Relaxed structures: amorphous Zr67La28Ti5

A learned potential made each cell by melting and quenching, and DFT then relaxed it at 0 K.

A cell of the glass, with its volume free (28 La, 5 Ti and 67 Zr atoms), relaxed in r2SCAN:
100
Lattice="13.8475 0 0 0 13.8475 0 0 0 13.8475" pbc="T T T"
La 12.254 4.686 0.238
Zr 0.694 6.781 0.346
Zr 3.495 8.641 0.405
La 2.296 12.986 0.383
La 7.509 9.445 0.516
La 6.753 13.073 0.504
Zr 3.91 2.176 0.851
La 13.198 1.514 1.131
Zr 3.459 5.483 1.179
Zr 6.148 4.198 1.555
La 9.586 12.513 2.215
La 13.253 12.233 2.347
Zr 0.752 4.319 2.553
La 8.715 6.866 2.705
La 4.988 10.529 2.726
La 7.342 1.763 2.755
La 10.279 3.894 2.798
La 11.639 9.568 2.795
Zr 4.47 0.016 2.897
La 1.414 8.855 2.953
Zr 1.799 1.485 3.128
Zr 12.509 6.426 3.184
La 5.352 7.31 3.302
Zr 2.1 12.248 3.726
Zr 4.281 3.238 3.896
Ti 12.854 2.631 4.154
Zr 8.16 9.539 4.255
La 2.52 6.041 4.459
Zr 11.652 13.728 4.62
La 7.374 12.587 4.745
Zr 6.944 4.348 4.927
Zr 9.267 1.796 5.058
Zr 10.947 7.794 5.374
Zr 13.771 10.711 5.408
Zr 10.606 11.019 5.498
Zr 3.508 0.703 5.579
Zr 1.552 3.06 5.849
Zr 10.019 4.761 5.821
Zr 13.093 4.98 5.789
Zr 4.153 11.613 5.807
Zr 0.569 0.202 5.919
Zr 7.758 7.054 5.888
Ti 13.819 7.763 5.909
Zr 6.353 1.541 6.107
Ti 5.629 9.136 6.141
Zr 2.726 8.94 6.174
Zr 11.935 1.939 6.711
Zr 4.988 6.27 6.828
Zr 4.425 3.442 7.03
Ti 9.833 13.549 7.039
Ti 12.406 12.547 7.236
Zr 1.726 5.749 7.474
La 8.197 10.445 7.478
Zr 1.654 11.855 7.739
Zr 12.105 9.609 7.8
Zr 7.454 4.664 7.894
Zr 8.625 1.952 8.035
La 9.581 7.046 8.299
Zr 12.676 6.542 8.44
Zr 2.951 0.945 8.544
Zr 10.951 3.976 8.616
Zr 1.017 8.86 8.627
La 5.751 12.984 8.576
Zr 0.324 3.209 8.655
Zr 4.076 10.154 8.697
Zr 6.482 7.99 8.789
Zr 0.046 0.212 9.104
Zr 3.475 7.206 9.314
Zr 10.542 11.818 9.419
Zr 10.94 0.98 9.68
Zr 3.207 3.966 9.678
Zr 5.961 2.47 9.751
Zr 13.321 11.06 10.256
Zr 6.099 5.46 10.546
Zr 10.83 8.986 10.515
Zr 8.907 3.597 10.558
Zr 2.21 12.564 10.649
Zr 0.662 5.236 10.77
La 8.067 13.769 10.831
La 7.631 10.552 10.983
Zr 1.494 1.872 11.179
Zr 11.241 5.849 11.151
Zr 12.464 2.936 11.298
Zr 13.522 7.954 11.276
Zr 2.331 9.551 11.272
Zr 8.307 7.25 11.38
Zr 5.338 8.379 11.412
Zr 4.292 0.953 11.592
Zr 2.969 6.638 12.236
La 4.646 11.567 12.193
La 12.627 13.634 12.308
Zr 4.416 3.974 12.456
La 10.595 11.366 12.833
Zr 6.695 2.222 12.937
La 9.896 1.606 13.448
La 8.636 4.972 13.421
Zr 1.502 3.764 13.494
La 0.286 10.099 13.595
Zr 5.866 6.675 13.716
La 10.979 7.943 13.803

A cell of the glass, with its volume free (28 La, 5 Ti and 67 Zr atoms), relaxed in r2SCAN:
100
Lattice="13.8178 0 0 0 13.8178 0 0 0 13.8178" pbc="T T T"
Zr 3.33 11.157 0.04
La 9.066 3.955 0.08
Zr 2.645 5.483 0.212
La 7.003 9.816 0.415
Ti 11.576 0.581 0.649
La 10.2 11.66 0.671
La 5.701 13.29 0.655
Zr 2.659 2.186 0.759
Zr 13.206 6.395 0.774
La 9.786 7.374 1.014
La 5.562 3.156 1.105
Zr 11.583 3.483 1.685
Zr 13.742 1.261 2.016
Zr 12.982 9.063 2.032
La 8.631 1.403 2.19
Zr 4.622 7.755 2.374
La 2.246 13.278 2.423
Zr 0.731 4.211 2.465
Zr 1.563 7.1 2.623
Zr 7.376 5.783 2.667
Zr 5.037 10.89 2.884
Zr 12.503 12.292 2.925
La 2.169 10.063 3.206
Zr 4.095 4.986 3.262
Zr 11.867 6.039 3.443
Zr 7.24 8.736 3.521
La 10.59 9.532 3.539
La 8.041 12.063 3.506
Zr 11.157 0.957 3.766
La 5.448 0.835 4.061
Zr 9.672 3.923 4.208
La 2.632 2.297 4.304
Zr 6.677 3.508 4.488
Zr 12.749 3.321 4.645
Zr 9.179 6.861 5.077
Zr 0.035 0.201 5.212
Zr 3.28 7.421 5.24
Zr 6.219 6.442 5.34
La 13.675 10.754 5.303
Zr 3.326 12.23 5.49
La 13.449 7.54 5.708
Zr 10.477 12.299 5.66
Zr 8.273 0.981 5.802
Zr 1.293 4.871 5.751
Zr 5.28 9.728 5.806
Zr 4.305 4.458 6.302
Zr 8.186 10.152 6.287
Zr 11.156 5.114 6.541
Zr 6.275 12.628 6.611
Zr 10.896 9.21 6.667
Zr 10.762 1.86 6.803
Zr 2.801 1.086 7.029
Zr 8.162 4.159 7.036
Zr 5.806 1.831 7.347
Zr 2.591 9.726 7.316
Zr 13.642 2.266 7.443
Ti 1.232 12.378 7.477
Zr 12.292 13.024 7.877
Zr 1.803 6.871 8.025
La 8.028 7.297 8.05
Zr 4.715 7.375 8.097
Ti 13.424 5.083 8.235
Zr 9.096 12.636 8.369
Zr 2.468 3.865 8.608
Zr 3.831 12.362 8.632
Zr 6.315 10.431 8.792
Zr 5.57 4.371 8.924
Zr 11.252 7.097 8.933
La 13.36 9.649 8.999
Zr 9.653 9.798 9.216
La 8.709 1.889 9.34
Zr 10.914 4.069 9.335
Zr 1.151 0.598 9.566
Ti 11.972 1.393 9.559
Ti 3.98 1.464 9.645
Zr 6.427 13.395 9.777
Zr 3.543 9.034 10.25
Zr 0.102 3.406 10.538
La 7.937 5.157 10.805
Zr 6.294 8.188 10.931
La 1.626 11.262 10.913
Zr 4.105 5.936 10.995
La 1.015 6.691 11.056
La 11.656 12.536 11.141
Zr 8.211 10.98 11.311
Zr 9.208 7.924 11.487
Zr 5.239 11.32 11.591
La 5.973 2.539 11.74
Zr 2.779 3.02 11.824
La 11.721 5.845 12.036
Zr 11.492 2.205 12.138
Zr 3.537 0.051 12.174
La 8.603 0.194 12.423
Zr 0.559 0.867 12.511
La 11.866 9.267 12.542
Zr 4.061 8.303 13.152
Zr 0.065 3.461 13.569
Zr 1.273 8.583 13.646
La 6.225 6.306 13.668
La 13.796 11.92 13.812

A cell of the glass, with its volume free (28 La, 5 Ti and 67 Zr atoms), relaxed in r2SCAN:
100
Lattice="13.8854 0 0 0 13.8854 0 0 0 13.8854" pbc="T T T"
Zr 11.77 0.899 0.076
Zr 4.839 4.133 0.134
Zr 9.065 2.064 0.197
Zr 4.179 12.98 0.264
Ti 0.694 1.401 0.419
La 4.844 9.603 0.815
Ti 12.915 3.514 1.044
La 8.391 9.885 1.009
La 11.774 6.546 1.32
Zr 10.251 12.265 1.373
Zr 7.093 12.941 1.435
Zr 7.441 4.196 1.53
Zr 12.061 9.796 1.605
Zr 13.253 12.664 1.63
Zr 5.017 1.57 2.116
La 1.504 6.894 2.071
La 1.805 10.615 2.2
Zr 2.392 3.189 2.323
La 4.891 6.323 2.424
La 8.387 7.031 2.389
Zr 2.29 13.86 2.525
Zr 10.401 3.626 2.576
Zr 7.889 1.594 2.83
Zr 10.819 0.645 3.059
Zr 13.7 1.57 3.199
Zr 4.868 12.079 3.291
Zr 13.883 4.639 3.758
Ti 11.662 11.723 3.935
Zr 10.164 9.288 4.021
Zr 7.031 9.709 4.238
Zr 8.748 12.523 4.238
Zr 5.621 3.44 4.407
La 13.586 8.672 4.447
Zr 8.43 4.704 4.619
Zr 11.236 6.289 4.558
Zr 6.053 0.529 4.897
Zr 3.114 1.584 4.922
Zr 2.827 4.704 4.877
La 3.949 9.147 4.958
La 0.311 13.04 5.183
Zr 8.995 1.831 5.417
Zr 11.779 3.174 5.357
La 5.746 6.259 5.902
Zr 8.625 7.581 6.064
Zr 11.303 0.204 6.213
Zr 0.765 2.642 6.168
Zr 6.344 11.911 6.198
La 3.289 12.325 6.256
Zr 8.965 10.535 6.523
Zr 13.22 5.458 6.706
La 2.064 6.932 6.906
Zr 11.463 8.133 6.993
Zr 11.73 11.296 6.993
Zr 10.155 5.167 7.072
Zr 3.838 3.332 7.215
La 0.84 10.26 7.361
Zr 8.532 13.497 7.373
La 7.301 3.44 7.711
Zr 6.262 9.233 7.718
Zr 5.469 0.518 8.003
Zr 2.286 0.86 8.344
Ti 13.433 13.206 8.312
Zr 10.107 1.961 8.394
La 13.149 2.604 8.801
Zr 4.552 11.393 9.117
Zr 10.016 9.776 9.17
La 5.384 6.144 9.425
La 8.389 7.198 9.415
La 13.423 7.611 9.543
La 3.082 8.668 9.517
Zr 7.481 11.618 9.493
Zr 10.479 12.856 9.586
La 1.644 4.636 9.797
La 11.111 5.212 10.001
Zr 12.804 10.948 10.009
Zr 1.726 12.24 10.041
Zr 7.673 0.698 10.2
La 4.431 3.102 10.551
Zr 6.133 9.245 10.904
Zr 4.363 13.752 10.961
Ti 1.675 1.118 11.208
Zr 12.974 13.858 11.18
Zr 10.547 2.042 11.374
La 7.78 3.824 11.384
Zr 9.004 10.584 11.815
Zr 3.573 10.823 11.968
Zr 13.449 2.888 12.113
La 10.897 8.108 12.311
Zr 13.341 5.826 12.397
La 3.451 6.91 12.42
Zr 6.343 11.881 12.432
Zr 9.119 13.399 12.511
Zr 11.815 11.558 12.811
La 0.563 9.141 12.934
Zr 1.212 12.638 13.028
La 7.226 6.798 13.157
Zr 6.25 1.252 13.277
Zr 10.469 4.536 13.293
Zr 3.271 1.914 13.418
Zr 1.622 4.422 13.639

A cell of the glass, with its volume free (28 La, 5 Ti and 67 Zr atoms), relaxed in r2SCAN:
100
Lattice="13.8089 0 0 0 13.8089 0 0 0 13.8089" pbc="T T T"
Zr 11.075 13.661 0.023
La 11.341 3.405 0.143
Zr 3.035 9.715 0.053
Zr 1.468 4.05 0.211
La 11.998 10.085 0.294
La 13.303 6.956 0.57
La 0.773 12.186 0.619
Zr 3.952 12.794 0.682
Ti 6.787 0.015 0.894
Zr 2.731 6.758 1.126
La 9.764 6.301 1.219
Zr 5.109 2.079 1.418
La 5.796 7.888 1.572
Ti 6.347 11.279 1.711
Zr 2.139 1.515 1.909
La 8.833 9.293 1.964
La 9.398 1.955 2.283
La 6.412 5.014 2.329
Zr 1.19 9.142 2.564
La 11.541 11.829 2.92
Zr 8.474 12.683 2.86
La 12.884 4.352 3.009
Zr 3.838 10.374 2.957
La 12.918 1.079 3.212
La 3.152 4.288 3.29
Zr 5.169 13.103 3.391
Zr 1.126 6.526 3.918
La 12.14 8.177 3.919
La 1.549 12.498 3.949
Zr 6.774 1.418 4.124
Zr 3.992 7.546 4.238
La 9.243 4.246 4.425
Zr 3.438 1.49 4.645
Zr 6.25 10.021 4.597
La 7.383 7.116 4.675
Zr 9.818 0.19 5.199
Zr 0.833 2.873 5.426
La 9.65 10.154 5.51
Zr 1.786 8.967 5.64
La 5.517 4.179 5.769
Zr 3.924 11.594 5.903
La 12.961 11.104 6.029
Zr 7.081 12.566 5.976
Zr 11.395 3.024 6.05
Zr 12.474 0.226 6.386
Zr 13.408 5.369 6.58
Zr 2.747 6.089 6.606
La 10.26 6.829 6.713
Zr 7.894 1.786 6.791
Zr 5.044 0.611 6.912
Zr 1.752 0.284 7.063
Zr 4.434 8.744 7.222
Zr 6.589 6.62 7.681
Zr 7.449 9.621 7.66
Zr 2.826 2.888 7.797
La 13.291 8.29 7.813
Zr 8.508 4.367 7.899
Zr 9.512 12.335 7.876
Zr 13.358 2.459 8.225
Zr 10.401 1.343 8.454
La 1.666 11.354 8.524
Zr 5.262 11.707 8.571
Zr 5.713 3.042 8.787
Zr 11.355 4.377 9.049
Zr 2.229 7.855 9.092
Zr 12.477 12.945 9.063
Zr 1.038 4.999 9.208
Zr 7.194 0.052 9.267
La 10.973 10.01 9.326
Zr 4.068 5.745 9.372
Zr 8.911 7.01 9.559
Zr 3.881 0.524 9.716
Ti 6.192 8.1 9.985
Zr 1.032 1.116 10.319
Zr 8.281 2.703 10.337
Zr 7.651 10.754 10.427
Zr 6.568 5.2 10.727
La 3.902 10.013 10.721
Zr 9.882 12.861 10.841
Ti 2.946 3.496 10.872
La 12.357 6.685 10.999
Zr 11.636 1.746 11.185
Ti 0.001 3.689 11.538
La 0.514 9.535 11.467
Zr 9.679 4.911 11.67
Zr 2.43 12.518 11.707
Zr 12.874 12.567 11.798
Zr 1.751 6.128 11.876
Zr 5.805 1.974 12.003
Zr 6.015 12.784 11.966
La 9.815 8.863 12.088
Zr 4.402 7.329 12.248
Zr 8.72 1.148 12.696
Zr 7.496 6.974 12.675
Zr 2.978 1.502 12.836
Zr 6.145 9.899 12.997
Zr 4.486 4.469 13.319
Zr 13.775 1.398 13.389
Zr 7.544 3.875 13.512
Zr 8.625 11.786 13.518

A cell of the glass, with its volume free (28 La, 5 Ti and 67 Zr atoms), relaxed in r2SCAN:
100
Lattice="13.855 0 0 0 13.855 0 0 0 13.855" pbc="T T T"
Zr 7.919 4.353 0.098
Zr 10.969 0.015 0.273
Zr 10.674 6.321 0.269
Zr 8.101 1.643 0.773
La 0.403 5.378 0.801
La 2.109 0.278 0.911
Ti 9.987 9.004 0.876
Ti 8.586 11.663 1.101
Zr 1.488 8.343 1.225
Zr 13.684 10.834 1.34
Zr 7.806 6.99 1.352
La 3.396 10.922 1.378
La 11.112 3.194 1.545
Zr 5.403 3.293 1.661
La 4.228 6.322 1.71
La 5.959 13.784 2.15
Zr 6.856 9.764 2.462
Zr 10.961 11.397 2.505
Zr 12.365 8.23 2.616
Zr 9.49 0.23 2.825
La 13.157 0.192 2.947
La 2.299 3.221 3.229
Zr 8.001 3.698 3.187
Zr 10.079 5.97 3.447
Zr 9.479 8.907 3.775
La 13.376 5.097 3.9
Zr 7.134 6.76 4.14
Zr 4.336 8.852 4.121
La 1.343 11.158 4.153
Zr 5.159 11.606 4.203
La 1.429 7.745 4.369
La 3.032 0.407 4.485
Zr 8.307 11.87 4.501
Zr 5.705 2.207 4.815
La 4.254 5.322 4.913
Ti 6.946 9.449 5.217
Zr 12.075 10.424 5.245
La 10.824 3.169 5.293
Zr 10.864 13.149 5.366
Zr 8.398 1.348 5.647
Zr 12.087 7.498 5.588
La 0.26 2.017 6.038
Zr 7.65 4.357 6.194
Zr 9.179 7.153 6.37
Zr 6.09 13.083 6.484
Zr 3.546 11.038 6.701
Zr 0.275 12.755 6.662
Zr 3.218 2.965 6.893
Zr 9.337 10.293 6.981
Zr 6.395 7.268 7.2
Zr 0.269 9.67 7.177
La 0.85 5.408 7.485
Zr 3.046 0.195 7.723
Zr 11.656 0.864 7.725
Zr 6.279 1.968 7.82
La 11.492 5.207 7.816
La 3.23 7.927 7.786
Zr 6.36 10.322 7.763
Zr 11.7 11.836 8.042
Zr 5.138 4.822 8.118
Zr 8.804 13.267 8.058
Zr 11.356 8.576 8.459
Zr 9.237 2.663 8.677
Ti 8.045 5.659 8.837
Zr 1.812 11.423 9.083
Zr 1.308 2.435 9.226
Zr 4.897 12.8 9.331
Zr 8.288 8.45 9.506
Zr 13.713 13.657 9.717
Zr 12.187 2.683 9.785
Zr 4.327 2.304 9.987
Ti 10.011 10.69 10.003
La 0.54 8.057 10.073
Zr 2.955 5.139 10.167
Zr 5.703 6.873 10.275
Zr 7.424 11.544 10.265
Zr 7.271 0.863 10.496
La 4.613 9.8 10.49
Zr 12.85 10.536 10.523
Zr 6.959 3.829 10.566
Zr 10.856 13.664 10.63
La 10.494 5.087 10.911
La 2.634 0.132 11.506
La 13.513 5.371 11.519
Zr 10.846 8.27 11.518
Zr 9.54 2.344 12.047
Zr 8.081 6.561 12.12
Zr 2.791 6.995 12.449
La 1.834 10.473 12.367
La 13.08 1.818 12.543
Zr 8.171 9.588 12.505
Zr 5.152 5.088 12.616
Zr 8.627 13.198 12.599
La 5.572 12.446 12.817
Zr 13.421 12.685 12.804
Zr 5.728 2.088 12.853
Zr 10.884 11.04 13.019
La 2.572 3.44 13.051
Zr 12.89 8.581 13.427
La 5.368 8.735 13.54

A cell of the glass, with its volume free (28 La, 5 Ti and 67 Zr atoms), relaxed in r2SCAN:
100
Lattice="13.8262 0 0 0 13.8262 0 0 0 13.8262" pbc="T T T"
La 7.288 8.929 0.029
Zr 4.78 1.014 0.09
Zr 1.802 5.181 0.318
Zr 13.395 3.007 0.574
Zr 0.864 8.211 0.729
La 1.882 12.291 0.667
Zr 12.587 5.807 0.782
La 6.347 5.765 1.104
La 9.017 13.608 1.117
Zr 9.744 4.274 1.161
La 3.517 9.526 1.29
Zr 11.924 8.638 1.578
La 6.984 2.547 1.805
Zr 3.52 3.183 1.936
La 12.137 12.572 1.904
La 6.08 12.153 2.148
Zr 1.065 1.066 2.305
Zr 11.319 2.103 2.542
Ti 3.968 0.417 2.578
Zr 3.447 6.341 2.783
Zr 9.444 7.052 2.796
La 9.411 10.43 2.824
Zr 0.956 4.148 3.169
La 5.901 8.929 3.422
Zr 0.314 7.202 3.524
Zr 0.111 10.138 3.473
Zr 11.722 5.038 3.712
Zr 2.476 12.239 3.836
Zr 7.039 5.702 3.969
Zr 8.983 3.494 4.162
Zr 2.784 9.001 4.556
Zr 2.512 1.605 4.734
Zr 4.531 3.991 4.72
Zr 11.302 8.407 4.692
La 9.981 0.298 4.848
La 6.149 1.214 4.858
Zr 13.172 2.419 4.941
La 13.653 13.103 5.097
Zr 2.103 5.624 5.424
Ti 4.897 6.698 5.655
La 4.858 12.087 5.745
Zr 9.758 5.965 5.906
La 7.808 8.277 5.936
La 8.193 11.401 5.946
Zr 10.803 3.254 6.422
Zr 12.933 5.553 6.408
Zr 13.552 8.563 6.367
Zr 6.901 4.38 6.665
Zr 1.791 10.764 6.698
La 11.557 11.217 6.7
Zr 1.436 3.162 6.936
Zr 2.462 7.824 7.272
Zr 4.917 9.351 7.356
Zr 4.538 2.185 7.528
La 8.003 1.212 7.637
Zr 3.982 5.024 7.898
Zr 10.562 8.464 7.9
La 2.469 13.741 7.895
La 12.544 0.694 7.992
Zr 6.405 6.828 8.492
Zr 12.857 3.628 8.803
Zr 1.08 5.759 8.9
La 9.217 5.237 8.985
La 6.087 12.864 9.043
La 7.857 9.981 9.173
Zr 9.788 12.705 9.255
Zr 12.089 6.468 9.422
Zr 0.266 8.851 9.417
Zr 3.101 10.89 9.427
Zr 1.877 2.534 9.691
Zr 6.216 3.761 9.755
La 13.666 11.877 9.762
La 10.141 2.283 9.982
Zr 3.507 7.711 10.006
Zr 11.102 10.166 10.448
Zr 4.379 1.465 10.872
Zr 3.227 4.831 11.053
Zr 9.324 7.615 11.098
La 5.601 9.411 11.119
Zr 13.183 1.452 11.197
Zr 1.996 13.327 11.408
Zr 6.165 6.267 11.464
Zr 0.116 4.363 11.654
La 7.573 1.179 11.793
Ti 1.304 7.062 11.786
Zr 8.52 11.725 11.811
Zr 2.174 9.842 11.915
Zr 11.066 4.831 12.018
Zr 11.214 12.901 11.998
Zr 12.351 7.782 12.235
Zr 8.224 4.5 12.321
La 5.102 12.191 12.362
Zr 4.913 3.776 12.948
Zr 2.088 2.086 12.972
Zr 13.245 10.643 13.019
Zr 3.859 7.156 13.095
Zr 10.786 1.932 13.222
Zr 10.318 9.853 13.235
Ti 13.484 0.198 13.44
Ti 9.836 6.826 13.724
